Relaxed structures: Mg3HgSe4

In Mg3HgSe4, one Hg atom in 4 was replaced by Ga or Tl. All runs used one cell of 32 atoms, in which the atoms and the lattice relaxed.

Mg3HgSe4 (P-43m), relaxed in r2SCAN+D4:
{"group": "P-43m", "cell": {"a": 5.982}, "sites": [["Hg", "1a", 0, 0, 0], ["Mg", "3c", 0, 0.5, 0.5], ["Se", "4e", 0.2577, 0.2577, 0.7423]]}

Ga substituting for Hg in Mg3HgSe4 (P-43m), 1 in 4, relaxed in r2SCAN:
{"group": "I-43m", "cell": {"a": 11.991}, "sites": [["Ga", "2a", 0, 0, 0], ["Hg", "6b", 0, 0, 0.5], ["Mg", "24g", 0.0017, 0.2492, 0.2492], ["Se", "8c", 0.1204, 0.1204, 0.8796], ["Se", "24g", 0.1289, 0.369, 0.631]]}

Ga substituting for Hg in Mg3HgSe4 (P-43m), 1 in 4, relaxed in PBEsol:
{"group": "I-43m", "cell": {"a": 11.951}, "sites": [["Ga", "2a", 0, 0, 0], ["Hg", "6b", 0, 0, 0.5], ["Mg", "24g", 0.0014, 0.2492, 0.2492], ["Se", "8c", 0.1204, 0.1204, 0.8796], ["Se", "24g", 0.1283, 0.37, 0.63]]}

Ga substituting for Hg in Mg3HgSe4 (P-43m), 1 in 4, relaxed in r2SCAN+D4:
{"group": "I-43m", "cell": {"a": 11.948}, "sites": [["Ga", "2a", 0, 0, 0], ["Hg", "6b", 0, 0, 0.5], ["Mg", "24g", 0.0016, 0.2492, 0.2492], ["Se", "8c", 0.1205, 0.1205, 0.8795], ["Se", "24g", 0.129, 0.369, 0.631]]}

Ga substituting for Hg in Mg3HgSe4 (P-43m), 1 in 4, relaxed in HSE06:
{"group": "I-43m", "cell": {"a": 12.001}, "sites": [["Ga", "2a", 0, 0, 0], ["Hg", "6b", 0, 0, 0.5], ["Mg", "24g", 0.0015, 0.2494, 0.2494], ["Se", "8c", 0.121, 0.121, 0.879], ["Se", "24g", 0.1285, 0.3698, 0.6302]]}

Tl substituting for Hg in Mg3HgSe4 (P-43m), 1 in 4, spin-polarized, relaxed in r2SCAN:
{"group": "I-43m", "cell": {"a": 12.065}, "sites": [["Hg", "6b", 0, 0, 0.5], ["Mg", "24g", 0.0004, 0.2524, 0.7476], ["Se", "8c", 0.1365, 0.1365, 0.8635], ["Se", "24g", 0.1275, 0.1275, 0.3703], ["Tl", "2a", 0, 0, 0]]}

Tl substituting for Hg in Mg3HgSe4 (P-43m), 1 in 4, spin-polarized, relaxed in PBEsol:
{"group": "I-43m", "cell": {"a": 12.024}, "sites": [["Hg", "6b", 0, 0, 0.5], ["Mg", "24g", 0.0002, 0.2525, 0.7475], ["Se", "8c", 0.1358, 0.1358, 0.8642], ["Se", "24g", 0.127, 0.127, 0.3709], ["Tl", "2a", 0, 0, 0]]}

Tl substituting for Hg in Mg3HgSe4 (P-43m), 1 in 4, spin-polarized, relaxed in r2SCAN+D4:
{"group": "I-43m", "cell": {"a": 12.023}, "sites": [["Hg", "6b", 0, 0, 0.5], ["Mg", "24g", 0.0003, 0.2524, 0.7476], ["Se", "8c", 0.1364, 0.1364, 0.8636], ["Se", "24g", 0.1276, 0.1276, 0.3703], ["Tl", "2a", 0, 0, 0]]}

Tl substituting for Hg in Mg3HgSe4 (P-43m), 1 in 4, spin-polarized, relaxed in HSE06:
{"group": "I-43m", "cell": {"a": 12.075}, "sites": [["Hg", "6b", 0, 0, 0.5], ["Mg", "24g", 0.0006, 0.2525, 0.7475], ["Se", "8c", 0.1365, 0.1365, 0.8635], ["Se", "24g", 0.1269, 0.1269, 0.3707], ["Tl", "2a", 0, 0, 0]]}
